Relaxed crystal structures

HfSi (I4/mmm), relaxed in r2SCAN:
{"group": "I4/mmm", "cell": {"a": 3.651, "c": 11.801}, "sites": [["Hf", "4e", 0, 0, 0.3249], ["Si", "4e", 0, 0, 0.0974]]}

Hf2Si3 (P-4m2), relaxed in r2SCAN:
{"group": "P-4m2", "cell": {"a": 3.678, "c": 6.523}, "sites": [["Hf", "2g", 0, 0.5, 0.6493], ["Si", "2g", 0, 0.5, 0.2325], ["Si", "1a", 0, 0, 0]]}

Hf18Si19 (P-4m2), relaxed in r2SCAN:
{"group": "P-4m2", "cell": {"a": 3.71, "c": 45.642}, "sites": [["Si", "1a", 0, 0, 0], ["Si", "2g", 0, 0.5, 0.0331], ["Hf", "2g", 0, 0.5, 0.9509], ["Hf", "2g", 0, 0.5, 0.0928], ["Si", "2g", 0, 0.5, 0.8925], ["Si", "2f", 0.5, 0.5, 0.1414], ["Hf", "2e", 0, 0, 0.1557], ["Hf", "2f", 0.5, 0.5, 0.2003], ["Si", "2e", 0, 0, 0.2147], ["Si", "2g", 0, 0.5, 0.2486], ["Hf", "2g", 0, 0.5, 0.737], ["Hf", "2g", 0, 0.5, 0.3076], ["Si", "2g", 0, 0.5, 0.678], ["Si", "2f", 0.5, 0.5, 0.3559], ["Hf", "2e", 0, 0, 0.3703], ["Hf", "2f", 0.5, 0.5, 0.4149], ["Si", "2e", 0, 0, 0.4294], ["Si", "2g", 0, 0.5, 0.4632], ["Hf", "2g", 0, 0.5, 0.5223]]}

HfSi2 (P4/nmm), relaxed in r2SCAN:
{"group": "P4/nmm", "origin": 2, "cell": {"a": 3.742, "c": 7.114}, "sites": [["Hf", "2c", 0.25, 0.25, 0.6959], ["Si", "2c", 0.25, 0.25, 0.3173], ["Si", "2a", 0.75, 0.25, 0]]}

Hf18Si19 (P-4m2), relaxed in LDA:
{"group": "P-4m2", "cell": {"a": 3.662, "c": 45.111}, "sites": [["Si", "1a", 0, 0, 0], ["Si", "2g", 0, 0.5, 0.0334], ["Hf", "2g", 0, 0.5, 0.9508], ["Hf", "2g", 0, 0.5, 0.0929], ["Si", "2g", 0, 0.5, 0.8926], ["Si", "2f", 0.5, 0.5, 0.1416], ["Hf", "2e", 0, 0, 0.1558], ["Hf", "2f", 0.5, 0.5, 0.2003], ["Si", "2e", 0, 0, 0.2146], ["Si", "2g", 0, 0.5, 0.2488], ["Hf", "2g", 0, 0.5, 0.7369], ["Hf", "2g", 0, 0.5, 0.3076], ["Si", "2g", 0, 0.5, 0.6781], ["Si", "2f", 0.5, 0.5, 0.3561], ["Hf", "2e", 0, 0, 0.3704], ["Hf", "2f", 0.5, 0.5, 0.4149], ["Si", "2e", 0, 0, 0.4292], ["Si", "2g", 0, 0.5, 0.4634], ["Hf", "2g", 0, 0.5, 0.5223]]}

Hf18Si19 (Pmmn), relaxed in r2SCAN:
{"group": "Pmmn", "origin": 2, "cell": {"a": 3.696, "b": 3.716, "c": 90.592}, "sites": [["Si", "2b", 0.25, 0.75, 0.0001], ["Hf", "2a", 0.25, 0.25, 0.0231], ["Si", "2a", 0.25, 0.25, 0.9683], ["Si", "2b", 0.25, 0.75, 0.9514], ["Hf", "2b", 0.25, 0.75, 0.0558], ["Hf", "2b", 0.25, 0.75, 0.9216], ["Si", "2b", 0.25, 0.75, 0.0857], ["Si", "2a", 0.25, 0.25, 0.1027], ["Hf", "2a", 0.25, 0.25, 0.89], ["Hf", "2a", 0.25, 0.25, 0.1325], ["Si", "2a", 0.25, 0.25, 0.8602], ["Si", "2b", 0.25, 0.75, 0.8432], ["Hf", "2b", 0.25, 0.75, 0.1641], ["Hf", "2b", 0.25, 0.75, 0.8134], ["Si", "2b", 0.25, 0.75, 0.1939], ["Si", "2a", 0.25, 0.25, 0.2109], ["Hf", "2a", 0.25, 0.25, 0.7818], ["Hf", "2a", 0.25, 0.25, 0.2407], ["Si", "2a", 0.25, 0.25, 0.752], ["Si", "2b", 0.25, 0.75, 0.735], ["Hf", "2b", 0.25, 0.75, 0.2723], ["Hf", "2b", 0.25, 0.75, 0.7052], ["Si", "2b", 0.25, 0.75, 0.3021], ["Si", "2a", 0.25, 0.25, 0.3191], ["Hf", "2a", 0.25, 0.25, 0.6736], ["Hf", "2a", 0.25, 0.25, 0.3489], ["Si", "2a", 0.25, 0.25, 0.6438], ["Si", "2b", 0.25, 0.75, 0.6268], ["Hf", "2b", 0.25, 0.75, 0.3806], ["Hf", "2b", 0.25, 0.75, 0.597], ["Si", "2b", 0.25, 0.75, 0.4103], ["Si", "2a", 0.25, 0.25, 0.4274], ["Hf", "2a", 0.25, 0.25, 0.5653], ["Hf", "2a", 0.25, 0.25, 0.4571], ["Si", "2a", 0.25, 0.25, 0.5356], ["Si", "2b", 0.25, 0.75, 0.5185], ["Hf", "2b", 0.25, 0.75, 0.4888]]}

Hf18Si19 (Pmma), relaxed in r2SCAN:
{"group": "Pmma", "cell": {"a": 3.731, "b": 3.684, "c": 91.408}, "sites": [["Si", "2e", 0.25, 0, 0.0081], ["Si", "2f", 0.25, 0.5, 0.0247], ["Hf", "2e", 0.25, 0, 0.9663], ["Hf", "2f", 0.25, 0.5, 0.055], ["Si", "2e", 0.25, 0, 0.9373], ["Si", "2e", 0.25, 0, 0.0794], ["Hf", "2f", 0.25, 0.5, 0.9132], ["Hf", "2e", 0.25, 0, 0.109], ["Si", "2f", 0.25, 0.5, 0.8838], ["Si", "2f", 0.25, 0.5, 0.1331], ["Hf", "2e", 0.25, 0, 0.8596], ["Hf", "2f", 0.25, 0.5, 0.1626], ["Si", "2e", 0.25, 0, 0.8301], ["Si", "2e", 0.25, 0, 0.1867], ["Hf", "2f", 0.25, 0.5, 0.806], ["Hf", "2e", 0.25, 0, 0.2162], ["Si", "2f", 0.25, 0.5, 0.7765], ["Si", "2f", 0.25, 0.5, 0.2403], ["Hf", "2e", 0.25, 0, 0.7524], ["Hf", "2f", 0.25, 0.5, 0.2699], ["Si", "2e", 0.25, 0, 0.7229], ["Si", "2e", 0.25, 0, 0.294], ["Hf", "2f", 0.25, 0.5, 0.6988], ["Hf", "2e", 0.25, 0, 0.3235], ["Si", "2f", 0.25, 0.5, 0.6693], ["Si", "2f", 0.25, 0.5, 0.3476], ["Hf", "2e", 0.25, 0, 0.6452], ["Hf", "2f", 0.25, 0.5, 0.3771], ["Si", "2e", 0.25, 0, 0.6157], ["Si", "2e", 0.25, 0, 0.4012], ["Hf", "2f", 0.25, 0.5, 0.5916], ["Hf", "2e", 0.25, 0, 0.4307], ["Si", "2f", 0.25, 0.5, 0.562], ["Si", "2f", 0.25, 0.5, 0.4548], ["Hf", "2e", 0.25, 0, 0.5379], ["Hf", "2f", 0.25, 0.5, 0.4843], ["Si", "2e", 0.25, 0, 0.5084]]}

Hf2Si3 (Pmma), relaxed in r2SCAN:
{"group": "Pmma", "cell": {"a": 3.765, "b": 3.611, "c": 13.021}, "sites": [["Hf", "2e", 0.25, 0, 0.2377], ["Hf", "2f", 0.25, 0.5, 0.6131], ["Si", "2e", 0.25, 0, 0.4424], ["Si", "2e", 0.25, 0, 0.9435], ["Si", "2f", 0.25, 0.5, 0.826]]}

Hf2Si3 (P2/m), relaxed in r2SCAN:
{"group": "P2/m", "cell": {"a": 3.746, "b": 3.626, "c": 13.131, "beta": 93.41}, "sites": [["Hf", "2m", 0.1808, 0, 0.2381], ["Hf", "2n", 0.2733, 0.5, 0.6128], ["Si", "2m", 0.2373, 0, 0.4417], ["Si", "2m", 0.2539, 0, 0.9416], ["Si", "2n", 0.3352, 0.5, 0.8251]]}

Hf12Si13 (P2/m), relaxed in r2SCAN:
{"group": "P2/m", "cell": {"a": 3.731, "b": 3.68, "c": 62.113, "beta": 90.73}, "sites": [["Si", "2m", 0.7336, 0, 0.0125], ["Si", "2n", 0.6318, 0.5, 0.0369], ["Hf", "2m", 0.1385, 0, 0.05], ["Hf", "2n", 0.6586, 0.5, 0.0817], ["Si", "2m", 0.1606, 0, 0.0928], ["Si", "2m", 0.6668, 0, 0.1175], ["Hf", "2n", 0.1688, 0.5, 0.1285], ["Hf", "2m", 0.6781, 0, 0.1611], ["Si", "2n", 0.1802, 0.5, 0.1718], ["Si", "2n", 0.6856, 0.5, 0.1966], ["Hf", "2m", 0.1878, 0, 0.2074], ["Hf", "2n", 0.6948, 0.5, 0.2401], ["Si", "2m", 0.1971, 0, 0.2508], ["Si", "2m", 0.7023, 0, 0.2756], ["Hf", "2n", 0.2046, 0.5, 0.2863], ["Hf", "2m", 0.7116, 0, 0.319], ["Si", "2n", 0.2139, 0.5, 0.3297], ["Si", "2n", 0.7191, 0.5, 0.3545], ["Hf", "2m", 0.2214, 0, 0.3652], ["Hf", "2n", 0.7284, 0.5, 0.398], ["Si", "2m", 0.2306, 0, 0.4087], ["Si", "2m", 0.7359, 0, 0.4335], ["Hf", "2n", 0.2382, 0.5, 0.4442], ["Hf", "2m", 0.7451, 0, 0.4769], ["Si", "2n", 0.2474, 0.5, 0.4876]]}

Hf12Si13 (Pmmn), relaxed in r2SCAN:
{"group": "Pmmn", "origin": 2, "cell": {"a": 3.697, "b": 3.711, "c": 61.204}, "sites": [["Si", "2b", 0.25, 0.75, 0.0001], ["Hf", "2a", 0.25, 0.25, 0.0343], ["Si", "2a", 0.25, 0.25, 0.9531], ["Si", "2b", 0.25, 0.75, 0.928], ["Hf", "2b", 0.25, 0.75, 0.0826], ["Hf", "2b", 0.25, 0.75, 0.8838], ["Si", "2b", 0.25, 0.75, 0.1268], ["Si", "2a", 0.25, 0.25, 0.1521], ["Hf", "2a", 0.25, 0.25, 0.8372], ["Hf", "2a", 0.25, 0.25, 0.1962], ["Si", "2a", 0.25, 0.25, 0.793], ["Si", "2b", 0.25, 0.75, 0.7678], ["Hf", "2b", 0.25, 0.75, 0.243], ["Hf", "2b", 0.25, 0.75, 0.7237], ["Si", "2b", 0.25, 0.75, 0.2871], ["Si", "2a", 0.25, 0.25, 0.3123], ["Hf", "2a", 0.25, 0.25, 0.6769], ["Hf", "2a", 0.25, 0.25, 0.3564], ["Si", "2a", 0.25, 0.25, 0.6328], ["Si", "2b", 0.25, 0.75, 0.6076], ["Hf", "2b", 0.25, 0.75, 0.4033], ["Hf", "2b", 0.25, 0.75, 0.5635], ["Si", "2b", 0.25, 0.75, 0.4473], ["Si", "2a", 0.25, 0.25, 0.4726], ["Hf", "2a", 0.25, 0.25, 0.5166]]}
